Relaxed structures from a DFT study of an adlayer of atomic H on Si-terminated Mo3Si(110)

They can include metastable forms and reference structures, such as a clean host or a free molecule. Learned potentials proposed many of the starting structures, and made any amorphous part.

A slab (H32Mo48Si24), relaxed in rev-vdW-DF2 with the first 32 atoms held:
104
Lattice="11.9807 0 0 -3.9936 11.2955 0 0 0 22.5" pbc="T T F"
Si 5.99 0 6
Si 9.984 1.412 6
Si 1.997 2.824 6
Si 5.99 4.236 6
Si -1.997 5.648 6
Si 1.997 7.06 6
Si 5.99 8.472 6
Si -1.997 9.884 6
Mo 0.499 0.706 6.865
Mo 3.494 0.706 6.865
Mo -0.499 3.53 6.865
Mo 8.486 3.53 6.865
Mo 4.493 6.354 6.865
Mo 7.488 6.354 6.865
Mo 0.499 9.178 6.865
Mo 3.494 9.178 6.865
Mo 7.987 0.706 7.729
Mo 5.99 2.118 7.729
Mo 3.994 3.53 7.729
Mo 1.997 4.942 7.729
Mo 0 6.354 7.729
Mo -1.997 7.766 7.729
Mo 7.987 9.178 7.729
Mo 5.99 10.589 7.729
Mo 1.498 2.118 8.594
Mo 10.483 2.118 8.594
Mo 6.489 4.942 8.594
Mo 9.485 4.942 8.594
Mo 2.496 7.766 8.594
Mo 5.491 7.766 8.594
Mo -1.498 10.589 8.594
Mo 1.498 10.589 8.594
Si 4.002 1.413 9.414
Si 7.977 2.802 9.427
Si -0.011 4.242 9.416
Si 3.99 5.646 9.423
Si 7.994 7.055 9.421
Si 0.003 8.481 9.434
Si 4.003 9.88 9.426
Si 7.982 11.293 9.417
Mo 5.433 3.457 10.343
Mo 2.508 3.64 10.347
Mo 9.429 0.626 10.358
Mo 6.552 0.733 10.396
Mo 1.433 6.273 10.36
Mo -1.443 6.435 10.361
Mo -2.544 9.093 10.363
Mo 6.574 9.238 10.353
Mo 1.989 0.715 11.045
Mo 0.002 2.118 11.06
Mo 9.973 3.52 11.073
Mo 7.977 4.93 11.072
Mo 5.982 6.36 11.068
Mo 3.98 7.766 11.064
Mo 1.989 9.206 11.086
Mo 0.004 10.611 11.118
Mo 4.339 1.982 12.213
Mo 4.421 10.418 12.389
Mo 7.618 10.751 12.448
H 0.831 1.18 12.529
Mo 7.565 2.222 12.478
H -0.806 3.112 12.529
H 8.733 3.894 12.517
Mo 0.374 4.784 12.481
Mo 3.608 5.106 12.472
H 7.205 5.939 12.527
H 4.804 6.776 12.533
Mo 8.386 7.597 12.488
Mo -0.377 7.911 12.486
H 3.242 8.821 12.511
H 0.825 9.569 12.538
H 3.312 0.322 12.555
Si 5.898 4.098 12.644
Si 9.892 1.294 12.661
Si 2.087 2.976 12.665
Si -1.907 5.771 12.666
Si 1.92 6.938 12.658
Si 6.106 8.582 12.654
Si -2.06 9.752 12.659
Si 6.009 0.14 12.961
H 3.114 2.083 13.629
H 11.046 0.718 13.708
H 8.906 2.131 13.749
H 0.927 3.522 13.732
H -0.98 4.872 13.739
H 4.948 4.934 13.742
H 3.058 6.327 13.745
H 8.925 6.357 13.745
H 7.037 7.713 13.747
H 0.978 7.802 13.742
H -0.921 9.143 13.743
H 4.955 9.195 13.685
H 3.292 10.402 13.688
H -2.978 10.665 13.7
H 6.965 3.43 13.753
H 4.793 2.107 13.857
H 4.855 11.061 13.893
H 7.057 1.502 13.954
H 3.167 4.448 13.973
H 0.792 5.354 14.019
H -0.804 7.323 14.015
H 8.802 8.2 14.013
H 7.215 10.168 13.988
H 1.461 10.986 14.286

A slab (H32Mo48Si24), relaxed in rev-vdW-DF2 with the first 32 atoms held:
104
Lattice="11.9807 0 0 -3.9936 11.2955 0 0 0 22.5" pbc="T T F"
Si 5.99 0 6
Si 9.984 1.412 6
Si 1.997 2.824 6
Si 5.99 4.236 6
Si -1.997 5.648 6
Si 1.997 7.06 6
Si 5.99 8.472 6
Si -1.997 9.884 6
Mo 0.499 0.706 6.865
Mo 3.494 0.706 6.865
Mo -0.499 3.53 6.865
Mo 8.486 3.53 6.865
Mo 4.493 6.354 6.865
Mo 7.488 6.354 6.865
Mo 0.499 9.178 6.865
Mo 3.494 9.178 6.865
Mo 7.987 0.706 7.729
Mo 5.99 2.118 7.729
Mo 3.994 3.53 7.729
Mo 1.997 4.942 7.729
Mo 0 6.354 7.729
Mo -1.997 7.766 7.729
Mo 7.987 9.178 7.729
Mo 5.99 10.589 7.729
Mo 1.498 2.118 8.594
Mo 10.483 2.118 8.594
Mo 6.489 4.942 8.594
Mo 9.485 4.942 8.594
Mo 2.496 7.766 8.594
Mo 5.491 7.766 8.594
Mo -1.498 10.589 8.594
Mo 1.498 10.589 8.594
Si 4.007 1.431 9.43
Si 0.014 4.255 9.429
Si 3.979 5.628 9.409
Si 8.001 7.079 9.43
Si 4.008 9.903 9.429
Si 7.973 11.276 9.409
Si 7.978 2.812 9.454
Si -0.009 8.459 9.454
Mo 6.513 0.739 10.325
Mo 9.457 0.655 10.339
Mo 5.453 3.487 10.339
Mo 2.53 3.577 10.334
Mo 1.47 6.303 10.339
Mo -1.474 6.387 10.325
Mo -2.534 9.134 10.339
Mo 6.523 9.225 10.334
Mo 2.001 0.723 11.053
Mo 0.015 2.127 11.053
Mo 5.994 6.371 11.053
Mo 4.009 7.774 11.053
Mo 10.003 3.519 11.155
Mo 7.97 4.956 11.155
Mo 2.016 9.166 11.155
Mo -0.017 10.604 11.155
Mo 4.299 2.081 12.208
Mo 7.523 2.168 12.158
Mo 0.529 4.747 12.208
Mo 3.628 5.131 12.152
Mo 8.293 7.729 12.208
Mo -0.464 7.816 12.158
Mo 4.523 10.395 12.208
Mo 7.622 10.778 12.152
H 8.626 3.727 12.511
H 0.639 9.375 12.511
H 1.202 0.109 12.796
Si 6.071 0.115 12.838
H 4.072 0.343 12.793
H -0.297 1.169 12.796
Si 9.856 1.347 12.841
H 2.593 1.811 12.752
H 0.843 3.048 12.751
H -1.033 3.953 12.793
Si 5.972 4.093 12.842
Si -1.916 5.763 12.838
H 5.195 5.756 12.796
H 8.063 5.991 12.792
H 3.697 6.817 12.796
Si 1.869 6.995 12.841
H 6.586 7.46 12.752
H 4.837 8.696 12.751
H 2.961 9.6 12.793
Si -2.015 9.741 12.842
Si 2.454 3.472 13.468
Si 6.448 9.12 13.468
H 4.456 2.229 13.926
H 0.618 4.943 13.926
H 3.476 4.916 13.909
H 8.451 7.876 13.925
H 4.61 10.592 13.925
H 7.469 10.565 13.909
H 7.915 1.973 13.967
H 7.21 2.473 13.968
H -0.071 7.62 13.967
H -0.776 8.12 13.968
H 9.751 5.32 14.23
H 1.765 10.967 14.23
H 10.159 1.744 14.259
H 6.245 4.511 14.259
H 2.172 7.392 14.259
H -1.742 10.159 14.259
H 2.186 3.091 14.884
H 6.179 8.739 14.884

A slab (H32Mo48Si24), relaxed in rev-vdW-DF2 with the first 32 atoms held:
104
Lattice="11.9807 0 0 -3.9936 11.2955 0 0 0 22.5" pbc="T T F"
Si 5.99 0 6
Si 9.984 1.412 6
Si 1.997 2.824 6
Si 5.99 4.236 6
Si -1.997 5.648 6
Si 1.997 7.06 6
Si 5.99 8.472 6
Si -1.997 9.884 6
Mo 0.499 0.706 6.865
Mo 3.494 0.706 6.865
Mo -0.499 3.53 6.865
Mo 8.486 3.53 6.865
Mo 4.493 6.354 6.865
Mo 7.488 6.354 6.865
Mo 0.499 9.178 6.865
Mo 3.494 9.178 6.865
Mo 7.987 0.706 7.729
Mo 5.99 2.118 7.729
Mo 3.994 3.53 7.729
Mo 1.997 4.942 7.729
Mo 0 6.354 7.729
Mo -1.997 7.766 7.729
Mo 7.987 9.178 7.729
Mo 5.99 10.589 7.729
Mo 1.498 2.118 8.594
Mo 10.483 2.118 8.594
Mo 6.489 4.942 8.594
Mo 9.485 4.942 8.594
Mo 2.496 7.766 8.594
Mo 5.491 7.766 8.594
Mo -1.498 10.589 8.594
Mo 1.498 10.589 8.594
Si 4.003 1.42 9.427
Si 7.978 2.816 9.427
Si 0.021 4.276 9.425
Si 3.973 5.607 9.425
Si 7.997 7.067 9.427
Si -0.009 8.464 9.427
Si 4.015 9.924 9.425
Si 7.966 11.255 9.425
Mo 6.515 0.764 10.338
Mo 5.466 3.472 10.338
Mo -1.473 6.411 10.338
Mo -2.521 9.12 10.338
Mo 9.445 0.655 10.37
Mo 2.536 3.58 10.37
Mo 1.457 6.304 10.37
Mo 6.53 9.228 10.37
Mo 0.001 2.118 10.958
Mo 3.994 7.766 10.958
Mo 1.998 0.713 11.068
Mo 9.984 3.522 11.068
Mo 5.991 6.361 11.067
Mo 1.996 9.17 11.068
Mo 7.988 4.942 11.162
Mo 0.001 10.59 11.162
Mo 4.327 2.075 12.201
Mo 7.654 2.161 12.2
Mo 0.501 4.661 12.187
Mo 3.492 5.223 12.187
Mo 8.322 7.723 12.2
Mo -0.333 7.809 12.2
Mo 4.495 10.309 12.187
Mo 7.486 10.87 12.187
H 0.726 1.022 12.46
H -0.725 3.215 12.46
H 4.719 6.67 12.46
H 3.268 8.863 12.46
H 2.624 1.743 12.739
H 9.355 2.491 12.74
H 6.619 7.393 12.741
H 1.368 8.139 12.74
Si 6.112 0.06 12.808
H 4.182 0.338 12.788
H 7.802 3.897 12.789
Si 5.869 4.175 12.807
Si -1.875 5.707 12.808
H 8.174 5.984 12.787
H -0.186 9.544 12.789
Si -2.118 9.822 12.808
H 10.966 0.972 13.248
H 1.015 3.263 13.247
H 2.979 6.621 13.248
H 5.008 8.911 13.248
Si 9.341 0.849 13.543
Si 2.641 3.386 13.543
Si 1.354 6.497 13.543
Si 6.633 9.034 13.542
H 7.476 1.947 13.912
H 4.506 2.29 13.913
H 3.729 4.877 13.9
H 0.264 5.007 13.9
H -0.511 7.595 13.912
H 8.501 7.938 13.912
H 7.723 10.525 13.9
H 4.258 10.655 13.9
H 6.152 4.537 14.229
H 9.82 5.342 14.228
H -1.835 10.185 14.229
H 1.833 10.989 14.229
H 9.549 1.038 15.012
H 2.431 3.197 15.012
H 1.561 6.685 15.012
H 6.425 8.844 15.011

A slab (H32Mo48Si24), relaxed in rev-vdW-DF2 with the first 32 atoms held:
104
Lattice="11.9807 0 0 -3.9936 11.2955 0 0 0 22.5" pbc="T T F"
Si 5.99 0 6
Si 9.984 1.412 6
Si 1.997 2.824 6
Si 5.99 4.236 6
Si -1.997 5.648 6
Si 1.997 7.06 6
Si 5.99 8.472 6
Si -1.997 9.884 6
Mo 0.499 0.706 6.865
Mo 3.494 0.706 6.865
Mo -0.499 3.53 6.865
Mo 8.486 3.53 6.865
Mo 4.493 6.354 6.865
Mo 7.488 6.354 6.865
Mo 0.499 9.178 6.865
Mo 3.494 9.178 6.865
Mo 7.987 0.706 7.729
Mo 5.99 2.118 7.729
Mo 3.994 3.53 7.729
Mo 1.997 4.942 7.729
Mo 0 6.354 7.729
Mo -1.997 7.766 7.729
Mo 7.987 9.178 7.729
Mo 5.99 10.589 7.729
Mo 1.498 2.118 8.594
Mo 10.483 2.118 8.594
Mo 6.489 4.942 8.594
Mo 9.485 4.942 8.594
Mo 2.496 7.766 8.594
Mo 5.491 7.766 8.594
Mo -1.498 10.589 8.594
Mo 1.498 10.589 8.594
Si 3.999 1.415 9.413
Si 7.979 2.801 9.417
Si -0.019 4.234 9.429
Si 3.984 5.657 9.42
Si 7.994 7.057 9.419
Si 0.01 8.476 9.434
Si 4.021 9.894 9.434
Si 7.989 11.288 9.423
Mo 5.398 3.48 10.325
Mo 2.504 3.649 10.339
Mo -2.517 9.076 10.349
Mo 6.569 9.236 10.345
Mo 9.473 0.645 10.391
Mo 6.542 0.739 10.376
Mo 1.433 6.278 10.357
Mo -1.437 6.425 10.358
Mo 1.984 0.73 11.046
Mo -0.028 2.118 11.082
Mo 9.954 3.512 11.118
Mo 7.964 4.933 11.06
Mo 5.98 6.36 11.066
Mo 3.986 7.784 11.075
Mo 1.999 9.224 11.095
Mo -0.004 10.618 11.114
Mo 4.326 1.983 12.211
Mo 7.526 2.253 12.221
Mo 4.463 10.471 12.388
Mo 7.64 10.714 12.356
H 0.77 1.087 12.505
H -0.765 3.1 12.534
H 8.74 3.791 12.544
Mo 0.389 4.784 12.484
Mo 3.601 5.113 12.475
H 7.18 5.912 12.53
H 4.789 6.774 12.535
Mo 8.392 7.585 12.457
Mo -0.367 7.902 12.488
H 3.268 8.888 12.508
H 0.813 9.548 12.534
H 3.324 0.312 12.565
Si 5.873 4.1 12.633
Si 6.099 8.581 12.65
Si -2.04 9.733 12.647
Si 2.089 2.97 12.651
Si -1.897 5.751 12.659
Si 1.922 6.939 12.659
Si 6.017 0.141 12.912
Si 9.856 1.348 12.943
H 3.146 2.098 13.638
H 6.95 3.333 13.645
H 11.258 0.49 13.653
H 0.954 3.519 13.735
H -0.953 4.871 13.742
H 4.943 4.938 13.744
H 3.06 6.335 13.749
H 8.925 6.325 13.715
H 7.026 7.714 13.723
H 0.977 7.802 13.748
H -0.917 9.124 13.749
H 4.98 9.252 13.695
H 3.372 10.545 13.719
H -2.984 10.637 13.652
H 4.854 2.103 13.836
H 7.555 1.76 13.867
H 7.188 10.096 13.868
H 4.97 11.226 13.852
H 3.175 4.464 13.982
H 0.797 5.359 14.023
H -0.805 7.311 14.012
H 8.809 8.178 13.989
H 10.084 2.002 14.28
H 1.496 11.009 14.255
